Relaxed structures from a DFT study of an O vacancy holding one H in amorphous In-Ga-Zn oxide (In:Ga:Zn = 1:4:1)

They can include metastable forms and reference structures, such as a clean host or a free molecule. Learned potentials proposed many of the starting structures, and made any amorphous part.

A periodic cell (Ga48HIn12O101Zn12, charge -1), relaxed in HSE06:
174
Lattice="12.8856 0 0 0 12.8856 0 0 0 12.8856" pbc="T T T"
In 11.888 8.297 0.032
In 1.962 3.492 0.134
O 9.806 4.395 0.142
O 12.22 3.029 0.245
Ga 1.932 7.923 0.167
O 4.583 12.191 0.268
O 7.438 3.445 0.37
Ga 6.337 0.149 0.46
O 4.093 4.161 0.492
O 3.5 6.809 0.623
O 5.689 8.592 0.557
Ga 9.062 2.591 0.656
O 8.39 0.788 0.837
Ga 1.699 10.842 0.821
O 5.448 1.66 1.038
O 2.814 9.358 1.026
Ga 11.412 11.721 1.068
O 12.369 0.417 1.211
O 8.283 9.015 1.285
Ga 10.484 5.999 1.355
O 0.659 7.577 1.449
O 12.779 10.508 1.373
Zn 6.537 10.007 1.545
Ga 4.258 8.27 1.669
In 3.782 0.654 1.824
O 2.142 2.02 1.839
Ga 7.652 7.259 1.792
O 6.86 11.824 1.784
O 1.722 4.704 1.858
O 10.947 8.02 1.883
O 9.884 11.321 1.948
O 2.111 12.245 1.928
Ga 11.748 3.206 2.076
Zn 3.761 5.253 2.147
O 10.111 2.403 2.191
Ga 8.519 12.492 2.248
O 11.714 5.012 2.321
O 8.985 6.03 2.425
Ga 0.834 0.683 2.484
Zn 9.773 9.451 2.731
Zn 0.476 5.99 2.752
O 4.429 6.895 2.994
In 12.703 9.039 2.952
O 5.293 9.334 2.971
Ga 1.758 3.431 3.245
O 0.087 2.401 3.261
Ga 6.061 7.526 3.612
O 6.311 3.675 3.685
O 3.564 3.928 3.716
O 4.233 1.134 3.807
O 8.439 0.241 3.95
Zn 9.722 1.772 4.009
O 11.279 10.092 4.012
O 8.863 8.359 4.067
O 1.508 9.742 4.084
Ga 9.23 6.605 4.152
O 0.184 7.383 4.215
O 0.806 0.091 4.292
Ga 4.993 2.704 4.43
H 2.684 6.805 4.487
O 1.254 4.728 4.551
In 4.845 10.088 4.813
O 3.521 11.653 4.785
Ga 7.511 4.043 4.911
Ga 1.696 11.451 4.89
O 11.065 0.827 5
O 9.191 3.353 4.997
Ga 1.96 8.13 4.952
O 10.66 6.007 5.077
Ga 3.092 5.022 5.244
O 7.842 5.876 5.175
Ga 12.767 1.522 5.339
O 6.19 8.383 5.328
Ga 4.716 0.118 5.369
O 6.09 11.635 5.417
Ga 7.831 12.164 5.394
O 6.028 1.444 5.625
Ga 12.075 7.123 5.737
Zn 8.046 8.905 5.738
Ga 10.739 10.315 5.708
O 8.862 10.654 5.681
O 11.871 3.284 5.819
O 4.625 5.848 5.925
O 3.563 8.871 5.891
O 1.446 2.44 5.957
Ga 10.415 4.355 5.99
O 4.147 3.334 6.162
Ga 0.552 4.17 6.348
O 11.202 8.604 6.467
O 6.97 3.843 6.715
O 1.147 7.969 6.665
O 1.322 11.149 6.677
In 10.502 0.432 6.917
O 2.212 4.996 6.939
O 12.463 5.774 6.9
O 8.376 0.259 6.956
O 3.718 0.62 6.97
Ga 2.906 2.28 7.038
In 5.072 7.641 6.981
Ga 5.29 4.563 7.139
Ga 8.078 5.951 7.053
O 11.182 11.392 7.106
Zn 7.006 1.956 7.163
O 8.612 7.742 7.243
O 12.555 0.896 7.364
In 2.37 9.594 7.522
O 9.512 4.898 7.562
Ga 1.841 6.593 7.715
O 6.386 6.158 7.811
O 4.054 10.879 7.939
Ga 10.289 8.156 7.98
Zn 0.082 11.875 8.015
O 3.387 7.515 8.249
O 0.037 3.747 8.3
O 6.272 9.053 8.427
O 10.325 1.931 8.484
Ga 3.376 12.495 8.452
Ga 12.152 2.177 8.652
Ga 12.106 5.381 8.761
Ga 8.078 12.699 8.755
O 2.758 2.418 8.896
O 5.05 4.197 8.942
O 9.51 9.463 9.023
O 6.411 12.094 9.004
O 11.008 6.891 9.057
Ga 5.449 10.551 9.076
O 7.41 1.598 9.154
O 0.858 6.211 9.218
O 1.723 12.656 9.196
Ga 7.85 8.647 9.333
O 2.107 9.564 9.541
Zn 9.568 5.81 9.792
O 12.45 10.96 9.782
In 9.195 2.807 9.921
In 6.297 5.668 9.901
O 8.012 6.929 9.9
O 9.348 12.314 9.945
O 4.224 0.037 10.142
Ga 1.716 1.354 10.128
Ga 3.897 3.266 10.149
Zn 3.38 8.196 10.107
O 11.04 4.439 10.239
Ga 5.959 0.84 10.3
O 12.752 1.567 10.337
In 10.539 10.684 10.419
O 8.185 4.463 10.513
Ga 1.643 5.709 10.749
O 4.665 10.199 10.743
Ga 1.011 10.36 10.711
O 4.952 7.16 10.789
O 3.271 4.847 10.919
O 5.316 2.448 11.076
O 7.543 9.335 11.099
O 2.21 7.297 11.371
O 2.534 2.19 11.509
O 6.953 0.06 11.626
Zn 5.744 8.766 11.586
Ga 3.875 11.693 11.558
Zn 8.929 0.083 11.82
O 9.778 1.934 11.765
O 0.644 4.712 11.838
O 10.296 9.215 11.916
O 2.052 11.438 11.923
Ga 11.637 4.577 12.036
O 6.043 5.09 11.957
Ga 4.335 5.876 12.139
O 0.628 9.214 12.109
In 11.783 1.22 12.153
O 10.863 12.156 12.196
Ga 8.02 4.975 12.356
Ga 8.631 8.578 12.369
O 11.294 6.349 12.582
Ga 5.617 3.189 12.837
O 8.19 6.779 12.879

A periodic cell (Ga48HIn12O101Zn12, charge +1), relaxed in r2SCAN:
174
Lattice="12.8856 0 0 0 12.8856 0 0 0 12.8856" pbc="T T T"
O 9.77 4.387 0.135
In 11.822 8.319 0.112
In 1.641 3.348 0.199
O 12.214 3.051 0.287
O 7.4 3.425 0.317
Ga 1.821 7.932 0.295
O 4.505 12.188 0.309
O 4.07 4.329 0.374
Ga 6.273 0.167 0.463
Ga 9.028 2.57 0.634
O 5.653 8.419 0.603
O 8.349 0.784 0.812
O 2.786 9.39 0.929
Ga 1.682 10.905 0.863
O 5.365 1.71 1
Ga 11.377 11.688 1.036
O 12.349 0.372 1.236
O 12.738 10.392 1.217
O 8.154 8.942 1.326
Ga 10.354 6.012 1.36
O 0.571 7.568 1.557
Zn 6.528 10.013 1.616
Ga 7.423 7.207 1.676
Ga 4.27 8.551 1.778
O 6.825 11.846 1.777
In 3.737 0.666 1.872
O 1.598 4.631 1.869
O 3.299 6.96 1.931
O 9.83 11.272 1.893
O 2.098 2.016 2.001
O 10.847 7.996 1.957
O 2.061 12.232 2.02
Ga 11.67 3.223 2.121
Zn 3.69 4.985 2.108
O 10.061 2.373 2.175
Ga 8.5 12.494 2.228
O 11.553 5.027 2.376
O 8.802 6.056 2.397
Ga 0.767 0.682 2.562
O 5.991 6.819 2.731
H 2.729 7.07 2.72
Zn 0.324 5.943 2.838
Zn 9.703 9.461 2.759
O 5.076 9.685 2.896
In 12.685 9.067 3.027
O 12.866 2.398 3.318
Ga 1.668 3.423 3.356
O 6.206 3.832 3.761
O 3.474 4.084 3.808
O 8.439 0.264 3.926
O 4.197 1.212 3.855
Zn 9.761 1.741 4
O 8.708 8.366 4.015
O 11.24 10.149 4.011
Ga 9.254 6.66 4.079
O 1.543 9.72 4.115
O 0.148 7.4 4.26
O 0.793 0.091 4.358
Ga 4.924 2.785 4.509
O 1.065 4.817 4.502
Ga 6.11 6.71 4.512
O 3.545 11.668 4.831
O 9.271 3.413 4.904
Ga 7.56 3.937 4.881
Ga 2.041 8.029 4.938
In 4.876 10.071 4.863
Ga 1.726 11.45 4.917
O 11.062 0.829 5.037
Ga 2.885 5.571 4.999
O 7.762 5.911 5.108
O 10.608 6.08 5.123
Ga 4.743 0.141 5.374
Ga 12.768 1.527 5.401
O 6.215 8.377 5.441
Ga 7.838 12.214 5.393
O 6.111 11.642 5.455
O 6.091 1.462 5.595
O 4.802 5.958 5.646
Zn 8.072 8.985 5.732
Ga 10.774 10.397 5.74
O 8.895 10.708 5.682
Ga 12.077 7.182 5.8
O 1.493 2.517 5.884
O 11.891 3.305 5.925
Ga 10.445 4.387 6.002
O 3.593 8.867 5.979
O 4.248 3.311 6.25
Ga 0.595 4.231 6.349
O 11.226 8.683 6.495
O 7.049 3.88 6.683
O 1.179 7.982 6.691
O 1.322 11.193 6.715
O 2.312 5.124 6.79
O 12.494 5.821 6.949
O 8.371 0.298 6.962
In 10.502 0.478 6.972
O 3.736 0.64 6.984
Ga 2.916 2.304 7.022
Ga 5.34 4.618 7.003
Ga 8.12 6.003 7.04
Zn 6.954 1.987 7.195
In 5.107 7.818 7.17
O 8.645 7.781 7.192
O 11.198 11.435 7.181
O 12.605 0.957 7.36
O 9.519 4.939 7.552
In 2.314 9.608 7.554
O 6.385 6.203 7.719
Ga 1.877 6.613 7.754
Ga 10.294 8.214 7.997
O 4.006 10.861 8.006
Zn 0.085 11.919 8.066
O 0.19 3.834 8.34
O 3.461 7.396 8.349
O 10.362 2.045 8.428
Ga 3.316 12.505 8.44
O 6.263 9.115 8.524
Ga 12.199 2.286 8.619
Ga 8.05 12.712 8.741
O 5.193 4.21 8.812
Ga 12.183 5.451 8.821
O 2.752 2.366 8.932
O 9.491 9.52 9.036
O 6.369 12.13 9.017
O 11.043 6.952 9.067
O 7.38 1.619 9.153
Ga 5.393 10.602 9.169
O 1.672 12.64 9.213
O 0.933 6.339 9.329
Ga 7.858 8.713 9.399
O 2.116 9.371 9.604
Zn 9.611 5.814 9.73
In 6.393 5.681 9.816
O 8.059 6.962 9.83
O 12.465 10.851 9.806
In 9.183 2.774 9.902
Ga 4.026 3.304 9.888
O 9.336 12.374 9.935
Ga 1.678 1.31 10.213
O 11.084 4.483 10.219
Zn 3.453 8.156 10.182
O 4.157 12.875 10.163
Ga 5.903 0.799 10.285
O 12.702 1.599 10.295
In 10.528 10.727 10.439
O 8.227 4.486 10.457
O 3.262 4.747 10.709
Ga 0.978 10.18 10.742
Ga 1.691 5.696 10.823
O 5.024 7.154 10.769
O 4.627 10.181 10.829
O 5.195 2.41 11.021
O 7.523 9.361 11.157
O 6.901 0.067 11.631
Zn 5.742 8.779 11.65
Ga 3.782 11.692 11.599
Zn 8.889 0.099 11.815
O 9.78 1.94 11.763
O 6.037 5.002 11.817
O 2.194 1.811 11.861
O 0.592 4.776 11.863
Ga 4.32 5.756 11.938
O 2.704 6.899 11.94
O 0.642 8.765 11.922
O 1.955 11.325 11.929
Ga 11.577 4.625 12.04
O 10.258 9.267 11.984
In 11.807 1.22 12.145
O 10.847 12.165 12.174
Ga 8.015 4.944 12.301
Ga 8.616 8.575 12.409
O 11.199 6.378 12.61
Ga 5.577 3.195 12.752
O 8.079 6.761 12.811

A periodic cell (Ga48HIn12O101Zn12, charge +1), relaxed in HSE06:
174
Lattice="12.8856 0 0 0 12.8856 0 0 0 12.8856" pbc="T T T"
O 9.777 4.386 0.123
In 11.817 8.316 0.111
In 1.595 3.333 0.199
O 12.206 3.04 0.276
O 7.408 3.432 0.305
Ga 1.811 7.938 0.292
O 4.493 12.201 0.308
O 4.137 4.365 0.381
Ga 6.261 0.161 0.466
Ga 9.026 2.573 0.634
O 5.629 8.466 0.601
O 8.351 0.789 0.819
O 2.761 9.396 0.936
Ga 1.672 10.917 0.861
O 5.361 1.708 0.988
Ga 11.379 11.694 1.042
O 12.35 0.375 1.231
O 12.739 10.403 1.228
O 8.155 8.931 1.327
Ga 10.374 6.004 1.359
O 0.573 7.575 1.558
Zn 6.524 10.002 1.63
Ga 7.468 7.193 1.695
O 1.612 4.623 1.848
Ga 4.252 8.58 1.768
O 6.835 11.837 1.759
In 3.732 0.681 1.865
O 10.859 7.999 1.949
O 9.837 11.284 1.906
O 2.094 2.015 1.994
O 3.316 6.978 1.969
O 2.061 12.248 2.006
Ga 11.672 3.217 2.112
Zn 3.692 4.995 2.102
O 10.06 2.383 2.172
Ga 8.496 12.495 2.227
O 11.573 5.019 2.361
O 8.838 6.051 2.405
Ga 0.765 0.685 2.564
O 6.035 6.81 2.732
Zn 0.334 5.946 2.84
H 2.772 7.082 2.771
Zn 9.719 9.457 2.759
O 5.07 9.669 2.916
In 12.695 9.066 3.028
O 12.874 2.403 3.304
Ga 1.671 3.43 3.339
O 4.205 1.206 3.844
O 6.21 3.808 3.765
O 3.471 4.084 3.801
O 8.436 0.254 3.927
Zn 9.745 1.746 3.998
O 8.712 8.354 4.008
O 11.25 10.133 4.015
Ga 9.259 6.655 4.089
O 1.538 9.725 4.125
O 0.148 7.409 4.268
O 0.785 0.094 4.36
Ga 4.922 2.776 4.51
O 1.073 4.811 4.493
Ga 6.111 6.721 4.511
O 3.536 11.668 4.845
O 9.258 3.418 4.906
Ga 7.55 3.945 4.891
In 4.864 10.077 4.866
Ga 1.718 11.454 4.927
O 11.055 0.857 5.05
Ga 2.885 5.565 4.997
Ga 2.037 8.038 4.951
O 7.761 5.912 5.11
O 10.612 6.079 5.128
Ga 4.734 0.139 5.374
Ga 12.764 1.534 5.413
O 6.206 8.379 5.444
O 6.106 11.639 5.445
Ga 7.834 12.208 5.394
O 6.077 1.451 5.601
O 4.808 5.955 5.636
Zn 8.067 8.985 5.718
Ga 10.771 10.391 5.736
O 8.895 10.706 5.668
Ga 12.076 7.182 5.802
O 1.48 2.516 5.907
O 11.888 3.322 5.92
Ga 10.434 4.386 5.995
O 3.601 8.881 5.992
O 4.242 3.31 6.245
Ga 0.593 4.235 6.347
O 11.224 8.68 6.497
O 7.035 3.869 6.682
O 1.194 7.995 6.703
O 1.318 11.187 6.721
O 2.309 5.129 6.782
O 8.372 0.276 6.972
In 10.497 0.481 6.97
O 3.728 0.643 6.989
Ga 2.915 2.307 7.026
Ga 5.335 4.618 6.995
O 12.521 5.836 6.952
Ga 8.113 6.026 7.036
Zn 6.954 1.978 7.19
In 5.106 7.819 7.167
O 8.649 7.793 7.184
O 11.193 11.446 7.161
O 12.58 0.965 7.369
O 9.502 4.95 7.532
In 2.318 9.616 7.558
O 6.379 6.205 7.707
Ga 1.878 6.614 7.751
Ga 10.295 8.213 7.997
O 3.993 10.871 8.027
Zn 0.08 11.924 8.064
O 0.174 3.83 8.33
O 3.467 7.392 8.339
O 10.345 2.032 8.446
O 6.26 9.111 8.529
Ga 3.316 12.517 8.451
Ga 12.178 2.292 8.629
Ga 8.045 12.698 8.749
O 5.181 4.228 8.807
Ga 12.203 5.457 8.825
O 2.761 2.377 8.934
O 11.046 6.944 9.046
O 6.369 12.121 9.031
O 9.495 9.503 9.051
O 7.376 1.602 9.158
Ga 5.39 10.598 9.17
O 1.673 12.665 9.213
O 0.957 6.32 9.336
Ga 7.858 8.697 9.397
O 2.104 9.363 9.598
Zn 9.614 5.779 9.674
In 6.392 5.68 9.801
O 8.059 6.939 9.79
O 12.457 10.852 9.819
In 9.154 2.739 9.914
Ga 4.032 3.312 9.892
O 9.319 12.343 9.949
Ga 1.67 1.333 10.207
O 11.107 4.493 10.211
Zn 3.446 8.143 10.171
O 4.161 12.873 10.17
Ga 5.9 0.792 10.296
O 12.693 1.607 10.303
O 8.245 4.47 10.443
In 10.527 10.716 10.446
O 3.269 4.746 10.724
Ga 0.974 10.173 10.739
Ga 1.701 5.689 10.842
O 5.022 7.149 10.769
O 4.625 10.184 10.826
O 5.204 2.414 11.015
O 7.528 9.324 11.155
O 6.896 0.068 11.641
Zn 5.737 8.777 11.645
Ga 3.781 11.688 11.599
Zn 8.884 0.088 11.829
O 2.193 1.846 11.845
O 9.773 1.931 11.763
O 6.062 5.004 11.779
O 0.588 4.774 11.868
Ga 4.341 5.754 11.934
O 0.629 8.771 11.93
O 1.958 11.313 11.925
Ga 11.573 4.632 12.027
O 2.703 6.898 11.952
O 10.257 9.264 11.99
In 11.79 1.214 12.14
O 10.849 12.164 12.18
Ga 8.023 4.944 12.281
Ga 8.618 8.567 12.417
O 11.208 6.378 12.616
Ga 5.59 3.197 12.749
O 8.09 6.753 12.82

A periodic cell (Ga48HIn12O101Zn12, charge +1), relaxed in r2SCAN:
174
Lattice="12.8856 0 0 0 12.8856 0 0 0 12.8856" pbc="T T T"
O 9.754 4.391 0.138
In 11.834 8.294 0.101
In 1.712 3.315 0.184
Ga 1.827 7.879 0.181
O 12.196 3.058 0.313
O 7.404 3.341 0.279
O 4.561 12.197 0.303
O 3.884 4.033 0.356
Ga 6.336 0.201 0.472
Ga 9.074 2.55 0.602
O 5.722 8.828 0.626
O 8.372 0.752 0.809
Ga 1.722 10.841 0.848
O 2.817 9.307 0.858
O 3.749 6.662 1
Ga 11.409 11.693 1.025
O 5.406 1.69 1.055
O 8.296 8.928 1.241
O 12.766 10.394 1.241
O 12.356 0.375 1.274
Zn 6.81 10.172 1.262
Ga 10.412 5.932 1.353
O 0.651 7.537 1.526
Ga 4.298 8.316 1.565
Ga 7.585 7.233 1.729
In 3.764 0.649 1.884
O 1.57 4.614 1.856
O 9.846 11.276 1.877
O 6.828 11.871 1.873
O 2.114 1.989 2.004
Zn 3.592 5.015 2.038
O 10.91 7.979 1.961
O 2.106 12.186 2.003
Ga 11.688 3.192 2.135
O 10.057 2.374 2.179
Ga 8.556 12.522 2.26
O 11.581 4.996 2.422
O 8.87 6.019 2.4
Ga 0.806 0.649 2.548
O 6.079 6.908 2.685
Zn 9.754 9.45 2.748
Zn 0.364 5.95 2.804
In 12.709 9.05 2.992
O 0.004 2.379 3.337
Ga 1.672 3.417 3.348
O 4.258 8.847 3.314
O 6.204 3.864 3.768
O 3.48 4.122 3.771
H 3.811 8.113 3.785
O 8.442 0.29 3.945
O 4.189 1.245 3.869
O 8.664 8.337 3.94
Zn 9.758 1.778 4.006
O 11.241 10.107 4
Ga 9.261 6.645 4.085
O 1.494 9.718 4.159
O 0.816 0.081 4.341
O 0.151 7.393 4.258
Ga 4.908 2.829 4.505
O 1.072 4.819 4.486
Ga 6.123 6.733 4.479
O 3.566 11.669 4.764
O 9.266 3.433 4.919
Ga 7.553 3.945 4.893
Ga 1.731 11.445 4.901
O 11.061 0.817 4.988
Ga 2.882 5.597 4.967
Ga 1.959 8.024 4.959
In 4.853 10.071 4.954
O 7.755 5.926 5.108
O 10.604 6.081 5.119
Ga 4.745 0.173 5.36
Ga 12.768 1.525 5.353
O 6.208 8.408 5.431
O 6.109 11.655 5.37
Ga 7.848 12.203 5.387
O 6.092 1.489 5.613
O 4.825 5.983 5.631
O 8.89 10.683 5.631
Zn 8.087 8.953 5.703
Ga 10.774 10.388 5.72
Ga 12.056 7.181 5.787
O 1.495 2.521 5.879
O 11.884 3.296 5.912
Ga 10.451 4.397 6.018
O 3.576 8.86 6.058
O 4.239 3.339 6.258
Ga 0.591 4.236 6.319
O 11.191 8.67 6.481
O 7.05 3.909 6.697
O 1.145 7.988 6.717
O 1.329 11.215 6.693
O 2.3 5.136 6.76
In 10.484 0.474 6.921
O 12.439 5.798 6.91
O 8.358 0.269 6.957
O 3.73 0.655 6.972
Ga 2.907 2.318 7.029
Ga 5.336 4.636 7.025
Ga 8.084 5.973 7.061
Zn 6.962 2.001 7.217
In 5.096 7.796 7.184
O 8.611 7.766 7.197
O 11.184 11.433 7.151
O 12.584 0.952 7.29
O 9.517 4.952 7.56
In 2.288 9.639 7.565
Ga 1.876 6.612 7.745
O 6.364 6.201 7.775
Ga 10.271 8.2 7.99
O 4.024 10.888 7.963
Zn 0.071 11.935 8.032
O 10.289 2.086 8.333
O 0.167 3.836 8.314
O 3.477 7.301 8.382
Ga 3.337 12.521 8.442
Ga 12.131 2.303 8.504
O 6.248 9.111 8.514
O 5.202 4.2 8.834
Ga 12.127 5.441 8.779
Ga 8.068 12.719 8.752
O 2.732 2.363 8.969
O 9.482 9.521 9.016
O 6.388 12.124 9.018
O 10.997 6.934 9.068
O 7.393 1.619 9.164
Ga 5.386 10.607 9.153
O 1.675 12.618 9.171
O 0.878 6.306 9.268
Ga 7.847 8.715 9.374
O 2.141 9.389 9.591
Zn 9.555 5.811 9.753
O 12.483 10.848 9.75
In 9.234 2.795 9.934
Ga 4.041 3.305 9.906
In 6.312 5.695 9.92
O 8.015 6.976 9.888
O 9.368 12.368 9.926
Ga 1.562 1.293 10.138
O 12.584 1.529 10.123
O 11.022 4.457 10.208
Zn 3.392 8.076 10.188
O 4.166 12.875 10.164
Ga 5.927 0.778 10.293
In 10.56 10.72 10.42
O 8.162 4.477 10.484
Ga 1.66 5.58 10.708
Ga 0.993 10.207 10.717
O 3.273 4.71 10.772
O 4.646 10.201 10.811
O 4.998 7.152 10.894
O 5.159 2.357 11.042
O 7.538 9.37 11.147
O 6.951 0.062 11.637
Zn 5.745 8.788 11.607
Ga 3.809 11.685 11.604
O 2.52 6.937 11.661
Zn 8.982 0.115 11.803
O 9.867 1.932 11.771
O 0.598 4.622 11.757
O 1.617 1.561 11.943
O 0.608 8.847 11.927
O 10.291 9.194 11.903
O 1.99 11.311 11.925
Ga 11.592 4.563 12.023
O 5.932 4.986 11.956
In 12.048 1.207 12.13
Ga 4.205 5.809 12.161
O 10.939 12.16 12.151
Ga 7.963 4.907 12.336
Ga 8.657 8.477 12.3
O 11.273 6.324 12.621
Ga 5.537 3.164 12.765
O 8.044 6.736 12.815

A periodic cell (Ga48HIn12O101Zn12, charge +1), relaxed in HSE06:
174
Lattice="12.8856 0 0 0 12.8856 0 0 0 12.8856" pbc="T T T"
O 9.702 4.335 0.114
In 1.739 3.309 0.182
Ga 1.775 7.9 0.161
In 11.794 8.255 0.162
O 12.18 3.054 0.275
O 7.375 3.321 0.261
O 3.893 4.021 0.338
O 4.542 12.184 0.3
Ga 6.311 0.169 0.47
Ga 9.04 2.517 0.592
O 5.693 8.862 0.625
O 8.345 0.739 0.807
O 2.785 9.295 0.864
Ga 1.727 10.857 0.857
O 5.389 1.665 1.034
O 3.816 6.641 0.991
Ga 11.424 11.709 1.045
O 8.301 8.906 1.224
O 12.364 0.401 1.274
Ga 10.341 5.695 1.313
Zn 6.834 10.149 1.283
O 12.797 10.444 1.27
O 0.643 7.522 1.519
Ga 4.271 8.323 1.542
Ga 7.608 7.225 1.718
O 1.574 4.605 1.84
In 3.764 0.656 1.888
O 9.853 11.32 1.899
O 6.826 11.859 1.871
O 2.124 1.992 2.007
Zn 3.603 5.003 2.023
O 10.981 8.172 2.045
O 2.122 12.204 2.002
Ga 11.706 3.129 2.111
O 10.052 2.354 2.158
Ga 8.536 12.535 2.269
O 11.574 4.931 2.419
O 8.915 6.057 2.408
Ga 0.819 0.65 2.556
O 6.13 6.902 2.694
Zn 0.339 5.953 2.788
Zn 9.782 9.531 2.812
In 12.701 9.094 3.019
O 0.02 2.371 3.33
Ga 1.677 3.428 3.334
O 4.273 8.82 3.305
O 6.22 3.825 3.764
O 3.482 4.122 3.766
H 3.825 8.093 3.775
O 4.204 1.233 3.865
O 8.434 0.292 3.955
Zn 9.746 1.789 4.004
O 8.682 8.376 3.954
Ga 9.293 6.696 4.086
O 11.284 10.198 4.064
O 1.505 9.727 4.163
O 0.159 7.414 4.261
O 0.812 0.085 4.35
Ga 4.92 2.812 4.511
O 1.077 4.82 4.472
Ga 6.139 6.758 4.481
O 3.552 11.665 4.786
O 9.267 3.46 4.896
Ga 7.559 3.973 4.886
In 4.834 10.07 4.936
Ga 1.717 11.448 4.921
O 11.053 0.853 5.009
Ga 2.885 5.597 4.952
Ga 1.957 8.03 4.953
O 7.774 5.946 5.097
O 10.621 6.109 5.119
Ga 4.735 0.163 5.365
Ga 12.767 1.535 5.366
O 6.203 8.422 5.43
O 6.1 11.641 5.35
Ga 7.833 12.212 5.397
O 6.079 1.465 5.628
O 4.842 5.985 5.613
Zn 8.078 8.979 5.711
O 8.887 10.705 5.659
Ga 12.077 7.205 5.794
Ga 10.774 10.414 5.767
O 1.488 2.526 5.897
O 11.884 3.321 5.901
Ga 10.453 4.418 5.991
O 3.586 8.874 6.067
O 4.243 3.336 6.253
Ga 0.593 4.246 6.307
O 11.2 8.683 6.5
O 7.046 3.903 6.68
O 2.304 5.145 6.743
O 1.161 7.997 6.716
O 1.311 11.203 6.708
In 10.479 0.496 6.928
O 12.467 5.819 6.908
O 8.359 0.267 6.972
O 3.718 0.656 6.978
Ga 2.909 2.323 7.029
Ga 5.342 4.641 7.003
Ga 8.086 6.002 7.046
Zn 6.97 2 7.213
In 5.095 7.801 7.174
O 8.616 7.784 7.195
O 11.163 11.466 7.193
O 12.565 0.972 7.301
O 9.51 4.969 7.527
In 2.287 9.641 7.568
O 6.365 6.208 7.749
Ga 1.885 6.615 7.733
Ga 10.275 8.196 7.995
O 4.004 10.891 7.985
Zn 0.065 11.948 8.048
O 0.153 3.841 8.301
O 10.281 2.079 8.367
O 3.483 7.311 8.37
Ga 12.12 2.315 8.521
O 6.248 9.108 8.509
Ga 3.329 12.527 8.45
O 5.2 4.223 8.817
Ga 12.149 5.451 8.771
Ga 8.066 12.7 8.76
O 2.741 2.384 8.969
O 9.486 9.497 9.035
O 6.384 12.114 9.019
O 10.999 6.919 9.053
Ga 5.382 10.601 9.147
O 7.391 1.597 9.173
O 1.671 12.654 9.169
O 0.904 6.294 9.263
Ga 7.846 8.694 9.364
O 2.108 9.376 9.587
Zn 9.557 5.773 9.708
O 8.013 6.946 9.849
O 12.472 10.86 9.781
In 9.197 2.753 9.95
Ga 4.051 3.327 9.896
In 6.304 5.705 9.893
O 9.342 12.316 9.947
Ga 1.568 1.32 10.14
O 12.592 1.56 10.143
O 11.053 4.469 10.211
Zn 3.395 8.083 10.177
O 4.165 12.86 10.167
Ga 5.919 0.76 10.296
In 10.558 10.691 10.436
O 8.167 4.455 10.462
Ga 1.688 5.602 10.715
Ga 0.969 10.18 10.73
O 3.297 4.737 10.766
O 4.637 10.187 10.798
O 5.005 7.15 10.886
O 5.157 2.353 11.017
O 7.54 9.327 11.138
O 6.932 0.043 11.64
Zn 5.743 8.789 11.613
Ga 3.803 11.667 11.6
O 2.525 6.964 11.67
Zn 8.967 0.083 11.81
O 9.839 1.903 11.765
O 0.64 4.637 11.77
O 1.646 1.583 11.936
O 5.935 4.973 11.914
O 0.538 8.836 11.939
O 10.294 9.148 11.895
O 1.992 11.278 11.925
Ga 11.652 4.562 11.991
In 12.025 1.198 12.123
Ga 4.227 5.821 12.156
O 10.941 12.156 12.169
Ga 7.916 4.882 12.301
Ga 8.658 8.451 12.294
Ga 5.52 3.137 12.746
O 11.258 6.274 12.694
O 8.052 6.702 12.812
